Relaxed surfaces of CdPd (P4/mmm)

Miller indices refer to the conventional cell with roughly a = 3.0 Å, c = 3.6 Å. A slab's termination, or an adsorbate's site, needn't be the most stable one. Unless it was free, the lattice is the bulk crystal's, which may come from another functional.

A (101) slab (7 Cd and 7 Pd atoms), relaxed in r2SCAN:
14
Lattice="3.0313 0 0 0 4.7671 0 0 0 28.4172" pbc="T T F"
Cd 0 2.982 7.082
Pd 1.516 0.596 7.328
Pd 1.516 3.36 9.498
Cd 0 1 9.57
Pd 1.516 1.376 11.889
Cd 0 3.759 11.851
Cd 0 1.824 14.209
Pd 1.516 4.208 14.209
Pd 1.516 2.272 16.528
Cd 0 4.656 16.566
Cd 0 2.648 18.847
Pd 1.516 0.288 18.919
Pd 1.516 3.052 21.089
Cd 0 0.666 21.335

A (110) slab (7 Cd and 7 Pd atoms), relaxed in r2SCAN:
14
Lattice="3.6792 0 0 0 4.2869 0 0 0 27.2407" pbc="T T F"
Cd 0 0 7.072
Pd 1.84 2.143 7.343
Pd 1.84 0 9.3
Cd 0 2.143 9.358
Cd 0 0 11.471
Pd 1.84 2.143 11.473
Pd 1.84 0 13.62
Cd 0 2.143 13.62
Cd 0 0 15.77
Pd 1.84 2.143 15.767
Pd 1.84 0 17.941
Cd 0 2.143 17.883
Pd 1.84 2.143 19.898
Cd 0 0 20.169

A (100) slab (10 Cd and 10 Pd atoms), relaxed in r2SCAN:
20
Lattice="3.0313 0 0 0 7.3584 0 0 0 29.5365" pbc="T T F"
Pd 1.516 5.519 7.514
Cd 0 0.13 8.639
Cd 0 3.549 8.639
Pd 1.516 1.84 10.223
Pd 1.516 5.519 10.237
Cd 0 3.685 11.736
Cd 0 7.353 11.736
Pd 1.516 5.519 13.246
Pd 1.516 1.84 13.258
Cd 0 0 14.768
Cd 0 3.679 14.768
Pd 1.516 1.84 16.29
Pd 1.516 5.519 16.278
Cd 0 0.006 17.801
Cd 0 3.674 17.801
Pd 1.516 1.84 19.3
Pd 1.516 5.519 19.314
Cd 0 3.809 20.897
Cd 0 7.228 20.897
Pd 1.516 1.84 22.023

A (211) slab (12 Cd and 12 Pd atoms), relaxed in r2SCAN:
24
Lattice="4.7671 0 0 -0.912 5.5752 0 0 0 28.3725" pbc="T T F"
Cd 0.104 1.672 7.198
Pd -0.498 4.398 7.399
Cd 1.898 5.276 8.314
Pd 2.427 2.484 8.484
Pd 0.463 0.492 9.731
Cd 0.053 3.271 9.78
Cd 2.843 1.324 10.988
Pd 2.407 4.133 11.005
Pd 0.462 2.144 12.279
Cd 0.014 4.939 12.282
Pd 3.296 0.2 13.546
Cd 2.84 2.983 13.548
Cd 0.912 1.015 14.824
Pd 0.455 3.798 14.827
Pd 3.29 1.855 16.094
Cd 2.826 4.635 16.09
Cd 0.909 2.674 17.384
Pd 0.433 5.441 17.367
Cd 3.699 0.728 18.593
Pd 3.289 3.506 18.642
Pd 1.325 1.515 19.888
Cd 0.942 4.297 20.058
Pd 3.338 5.175 20.973
Cd 3.648 2.327 21.175
